Relaxed structures: Cmcm Nb2B3(010) on R-3m NaYS2(0001)

8 cells of Nb2B3(010) on 6 of NaYS2(0001), with [102] along [1-100]; the film is strained by +3.8% and −4.9% in the plane and +0.1% along its normal. The learned potential PET-MAD placed the film on the substrate, for up to three pairs of terminations. DFT then relaxed up to 6 Å on each side of the interface, with the rest of the substrate held and the rest of the film rigid, and the same atoms of each slab alone.

The interface (96 B, 18 Na, 64 Nb, 36 S and 18 Y atoms), relaxed in r2SCAN+rVV10:
232
Lattice="-5.9381 -3.4283 0 5.9381 -10.285 0 0 0 51.2" pbc="T T F"
Na 1.95 -10.302 6.768
Na -0.03 -6.873 6.768
Na -2.009 -3.445 6.768
S 1.964 -8.008 8.117
S -0.016 -4.58 8.117
S -1.995 -1.152 8.117
S 0.008 -11.421 8.178
S -1.971 -7.993 8.178
S -3.95 -4.564 8.178
Y 3.977 -9.134 9.63
Y 1.997 -5.706 9.63
Y 0.018 -2.277 9.63
Y -0.023 -9.155 9.696
Y -2.002 -5.727 9.696
Y -3.981 -2.298 9.696
S 2 -10.271 11.171
S 3.936 -6.869 11.173
S 0.021 -6.843 11.171
S -1.959 -3.414 11.171
S 1.956 -3.441 11.173
S -0.023 -0.012 11.173
Na 0 -11.428 12.948
Na -1.979 -8 12.948
Na 1.979 -8 12.948
Na -3.959 -4.571 12.948
Na 0 -4.571 12.948
Na -1.979 -1.143 12.948
S 0 -9.142 14.711
S 3.959 -9.142 14.711
S -1.979 -5.714 14.711
S 1.979 -5.714 14.711
S -3.959 -2.286 14.711
S 0 -2.286 14.711
Y 1.979 -10.285 16.226
Y 0 -6.857 16.226
Y 3.959 -6.857 16.226
Y -1.979 -3.428 16.226
Y 1.979 -3.428 16.226
Y 0 0 16.226
S 0 -11.428 17.741
S -1.979 -8 17.741
S 1.979 -8 17.741
S -3.959 -4.571 17.741
S 0 -4.571 17.741
S -1.979 -1.143 17.741
Na 0 -9.142 19.504
Na 3.959 -9.142 19.504
Na -1.979 -5.714 19.504
Na 1.979 -5.714 19.504
Na -3.959 -2.286 19.504
Na 0 -2.286 19.504
S 5.907 -10.283 21.164
S 1.975 -3.453 21.211
S 3.887 -6.859 21.286
S -1.917 -3.392 21.287
S 1.942 -10.263 21.412
S 0.049 -6.838 21.375
Y -3.957 -4.574 22.632
Y 4.019 -11.357 22.747
Y -2.015 -7.976 22.744
Y -0.144 -11.498 22.764
Y 0.059 -4.516 22.816
Y 2.01 -7.968 22.938
S -4.22 -2.495 24.238
S -0.205 -9.193 24.329
S 0.167 -2.189 24.273
S -2.087 -5.628 24.438
S 2.114 -5.575 24.45
S 4.037 -9.234 24.564
Na 1.755 -10.472 25.025
Na -0.043 -6.801 25.061
Na -1.98 -3.054 25.076
Nb -1.12 -11.512 26.909
Nb -2.617 -7.165 26.888
Nb 0.391 -2.076 26.921
Nb 3.456 -10.563 27.026
Nb 0.328 -8.918 26.983
Nb 1.923 -6.3 26.982
Nb -1.127 -4.706 27.043
Nb -4.103 -2.862 26.958
B 1.136 -11.034 27.657
B 5.638 -10.209 27.707
B -1.845 -9.336 27.703
B 2.58 -8.454 27.697
B -0.338 -6.788 27.677
B -3.376 -5.03 27.686
B 1.107 -4.186 27.695
B -1.833 -2.485 27.666
B 0.386 -12.315 28.579
B 1.871 -9.759 28.585
B -1.123 -8.039 28.581
B 3.366 -7.2 28.593
B -4.071 -6.339 28.576
B 0.395 -5.492 28.595
B -2.597 -3.758 28.582
B -1.073 -1.21 28.588
Nb 2.614 -11.904 29.521
Nb -0.355 -10.194 29.529
Nb 4.108 -9.331 29.524
Nb 1.127 -7.621 29.524
Nb -1.852 -5.908 29.523
Nb 2.608 -5.047 29.532
Nb -4.805 -4.194 29.526
Nb -0.349 -3.34 29.528
B 0.389 -12.332 30.428
B 1.87 -9.762 30.426
B -1.105 -8.046 30.429
B 3.356 -7.193 30.43
B -4.071 -6.334 30.428
B 0.383 -5.481 30.431
B -2.585 -3.76 30.427
B -1.093 -1.196 30.43
B 1.13 -11.048 31.319
B 5.583 -10.19 31.318
B -1.84 -9.334 31.318
B 2.615 -8.479 31.316
B -0.361 -6.764 31.319
B -3.324 -5.051 31.316
B 1.129 -4.193 31.319
B -1.842 -2.477 31.318
Nb -1.099 -11.477 32.207
Nb 3.355 -10.62 32.207
Nb 0.386 -8.906 32.207
Nb -2.583 -7.191 32.207
Nb 1.87 -6.334 32.207
Nb -1.099 -4.62 32.207
Nb -4.068 -2.906 32.207
Nb 0.386 -2.049 32.207
B 1.127 -11.048 33.135
B 5.58 -10.191 33.135
B -1.843 -9.334 33.135
B 2.611 -8.477 33.135
B -0.358 -6.763 33.135
B -3.327 -5.049 33.135
B 1.127 -4.192 33.135
B -1.842 -2.477 33.135
B 0.383 -12.333 34.09
B 1.868 -9.762 34.09
B -1.101 -8.048 34.09
B 3.352 -7.191 34.09
B -4.07 -6.333 34.09
B 0.383 -5.476 34.09
B -2.586 -3.762 34.09
B -1.101 -1.191 34.09
Nb 2.61 -11.904 34.807
Nb -0.359 -10.19 34.807
Nb 4.095 -9.333 34.807
Nb 1.126 -7.619 34.807
Nb -1.843 -5.905 34.807
Nb 2.61 -5.048 34.807
Nb -4.812 -4.191 34.807
Nb -0.359 -3.334 34.807
Nb 0.382 -12.333 36.7
Nb 1.866 -9.762 36.7
Nb -1.103 -8.048 36.7
Nb 3.351 -7.191 36.7
Nb -4.072 -6.333 36.7
Nb 0.382 -5.476 36.7
Nb -2.587 -3.762 36.7
Nb -1.103 -1.191 36.7
B 2.609 -11.905 37.417
B -0.36 -10.191 37.417
B 4.093 -9.334 37.417
B 1.124 -7.62 37.417
B -1.845 -5.906 37.417
B 2.609 -5.049 37.417
B -4.814 -4.192 37.417
B -0.36 -3.334 37.417
B -1.101 -11.477 38.372
B 3.353 -10.62 38.372
B 0.384 -8.906 38.372
B -2.585 -7.192 38.372
B 1.868 -6.335 38.372
B -1.101 -4.62 38.372
B -4.07 -2.906 38.372
B 0.384 -2.049 38.372
Nb 1.128 -11.049 39.299
Nb 5.581 -10.192 39.299
Nb -1.842 -9.335 39.299
Nb 2.612 -8.478 39.299
Nb -0.357 -6.763 39.299
Nb -3.326 -5.049 39.299
Nb 1.128 -4.192 39.299
Nb -1.841 -2.478 39.299
B -1.101 -11.479 40.156
B 3.353 -10.622 40.156
B 0.384 -8.908 40.156
B -2.585 -7.194 40.156
B 1.868 -6.337 40.156
B -1.101 -4.622 40.156
B -4.07 -2.908 40.156
B 0.384 -2.051 40.156
B 2.611 -11.908 41.057
B -0.358 -10.193 41.057
B 4.096 -9.336 41.057
B 1.127 -7.622 41.057
B -1.842 -5.908 41.057
B 2.611 -5.051 41.057
B -4.811 -4.194 41.057
B -0.358 -3.337 41.057
Nb 0.385 -12.334 41.925
Nb 1.87 -9.763 41.925
Nb -1.099 -8.048 41.925
Nb 3.354 -7.191 41.925
Nb -4.068 -6.334 41.925
Nb 0.385 -5.477 41.925
Nb -2.584 -3.763 41.925
Nb -1.099 -1.192 41.925
B 2.613 -11.906 42.855
B -0.356 -10.192 42.855
B 4.098 -9.335 42.855
B 1.128 -7.621 42.855
B -1.841 -5.907 42.855
B 2.613 -5.05 42.855
B -4.81 -4.192 42.855
B -0.356 -3.335 42.855
B -1.101 -11.478 43.792
B 3.353 -10.621 43.792
B 0.384 -8.907 43.792
B -2.585 -7.193 43.792
B 1.868 -6.336 43.792
B -1.101 -4.621 43.792
B -4.07 -2.907 43.792
B 0.384 -2.05 43.792
Nb 1.125 -11.049 44.483
Nb 5.578 -10.192 44.483
Nb -1.845 -9.335 44.483
Nb 2.609 -8.478 44.483
Nb -0.36 -6.764 44.483
Nb -3.329 -5.05 44.483
Nb 1.125 -4.192 44.483
Nb -1.845 -2.478 44.483

The strained slab of Cmcm Nb2B3(010) alone (96 B and 64 Nb atoms), relaxed in r2SCAN+rVV10:
160
Lattice="-5.9381 -3.4283 0 5.9381 -10.285 0 0 0 30.72" pbc="T T F"
Nb -1.108 -11.469 6.602
Nb 3.345 -10.612 6.602
Nb 0.376 -8.898 6.602
Nb -2.593 -7.183 6.602
Nb 1.861 -6.326 6.602
Nb -1.108 -4.612 6.602
Nb -4.077 -2.898 6.602
Nb 0.376 -2.041 6.602
B 1.118 -11.04 7.289
B 5.572 -10.183 7.289
B -1.85 -9.326 7.289
B 2.603 -8.469 7.289
B -0.366 -6.755 7.289
B -3.335 -5.041 7.289
B 1.119 -4.184 7.289
B -1.851 -2.469 7.289
B 0.376 -12.326 8.193
B 1.861 -9.755 8.193
B -1.108 -8.04 8.193
B 3.345 -7.183 8.193
B -4.077 -6.326 8.193
B 0.376 -5.469 8.193
B -2.593 -3.755 8.193
B -1.108 -1.184 8.193
Nb 2.603 -11.897 9.133
Nb -0.366 -10.183 9.133
Nb 4.088 -9.326 9.133
Nb 1.119 -7.612 9.133
Nb -1.85 -5.898 9.133
Nb 2.603 -5.041 9.133
Nb -4.819 -4.184 9.133
Nb -0.366 -3.327 9.133
B 0.376 -12.326 10.039
B 1.861 -9.755 10.039
B -1.108 -8.041 10.039
B 3.345 -7.184 10.039
B -4.077 -6.326 10.039
B 0.376 -5.469 10.039
B -2.593 -3.755 10.039
B -1.108 -1.184 10.039
B 1.119 -11.04 10.927
B 5.572 -10.183 10.927
B -1.85 -9.326 10.927
B 2.603 -8.469 10.927
B -0.366 -6.755 10.927
B -3.335 -5.041 10.927
B 1.119 -4.184 10.927
B -1.85 -2.47 10.927
Nb -1.108 -11.469 11.815
Nb 3.346 -10.612 11.815
Nb 0.377 -8.898 11.815
Nb -2.592 -7.184 11.815
Nb 1.861 -6.326 11.815
Nb -1.108 -4.612 11.815
Nb -4.077 -2.898 11.815
Nb 0.377 -2.041 11.815
B 1.118 -11.04 12.742
B 5.571 -10.183 12.742
B -1.851 -9.326 12.742
B 2.602 -8.469 12.742
B -0.367 -6.755 12.742
B -3.336 -5.041 12.742
B 1.118 -4.184 12.742
B -1.851 -2.469 12.742
B 0.374 -12.325 13.698
B 1.859 -9.754 13.698
B -1.11 -8.04 13.698
B 3.343 -7.183 13.698
B -4.079 -6.325 13.698
B 0.374 -5.469 13.698
B -2.595 -3.754 13.698
B -1.11 -1.183 13.698
Nb 2.601 -11.896 14.415
Nb -0.368 -10.182 14.415
Nb 4.086 -9.325 14.415
Nb 1.117 -7.611 14.415
Nb -1.852 -5.897 14.415
Nb 2.601 -5.04 14.415
Nb -4.821 -4.183 14.415
Nb -0.368 -3.325 14.415
Nb 0.373 -12.325 16.308
Nb 1.857 -9.754 16.308
Nb -1.112 -8.04 16.308
Nb 3.342 -7.183 16.308
Nb -4.081 -6.325 16.308
Nb 0.373 -5.468 16.308
Nb -2.596 -3.754 16.308
Nb -1.112 -1.183 16.308
B 2.6 -11.897 17.025
B -0.369 -10.183 17.025
B 4.085 -9.326 17.025
B 1.116 -7.612 17.025
B -1.853 -5.898 17.025
B 2.6 -5.041 17.025
B -4.822 -4.184 17.025
B -0.369 -3.327 17.025
B -1.11 -11.469 17.98
B 3.344 -10.612 17.98
B 0.375 -8.898 17.98
B -2.594 -7.184 17.98
B 1.859 -6.327 17.98
B -1.11 -4.612 17.98
B -4.079 -2.898 17.98
B 0.375 -2.041 17.98
Nb 1.119 -11.041 18.907
Nb 5.572 -10.184 18.907
Nb -1.85 -9.327 18.907
Nb 2.603 -8.47 18.907
Nb -0.366 -6.755 18.907
Nb -3.335 -5.041 18.907
Nb 1.119 -4.184 18.907
Nb -1.85 -2.47 18.907
B -1.11 -11.471 19.764
B 3.344 -10.614 19.764
B 0.375 -8.9 19.764
B -2.594 -7.186 19.764
B 1.859 -6.329 19.764
B -1.11 -4.614 19.764
B -4.079 -2.9 19.764
B 0.375 -2.043 19.764
B 2.602 -11.899 20.665
B -0.366 -10.185 20.665
B 4.087 -9.328 20.665
B 1.118 -7.614 20.665
B -1.851 -5.9 20.665
B 2.603 -5.043 20.665
B -4.82 -4.186 20.665
B -0.367 -3.329 20.665
Nb 0.376 -12.326 21.533
Nb 1.861 -9.755 21.533
Nb -1.108 -8.04 21.533
Nb 3.345 -7.183 21.533
Nb -4.077 -6.326 21.533
Nb 0.376 -5.469 21.533
Nb -2.593 -3.755 21.533
Nb -1.108 -1.184 21.533
B 2.604 -11.898 22.462
B -0.365 -10.184 22.462
B 4.089 -9.327 22.462
B 1.119 -7.613 22.462
B -1.849 -5.899 22.462
B 2.604 -5.042 22.462
B -4.818 -4.184 22.462
B -0.365 -3.327 22.462
B -1.11 -11.47 23.399
B 3.344 -10.613 23.399
B 0.375 -8.899 23.399
B -2.594 -7.185 23.399
B 1.859 -6.328 23.399
B -1.11 -4.613 23.399
B -4.079 -2.899 23.399
B 0.375 -2.042 23.399
Nb 1.116 -11.041 24.09
Nb 5.569 -10.184 24.09
Nb -1.853 -9.327 24.09
Nb 2.6 -8.47 24.09
Nb -0.369 -6.756 24.09
Nb -3.338 -5.042 24.09
Nb 1.116 -4.184 24.09
Nb -1.853 -2.47 24.09
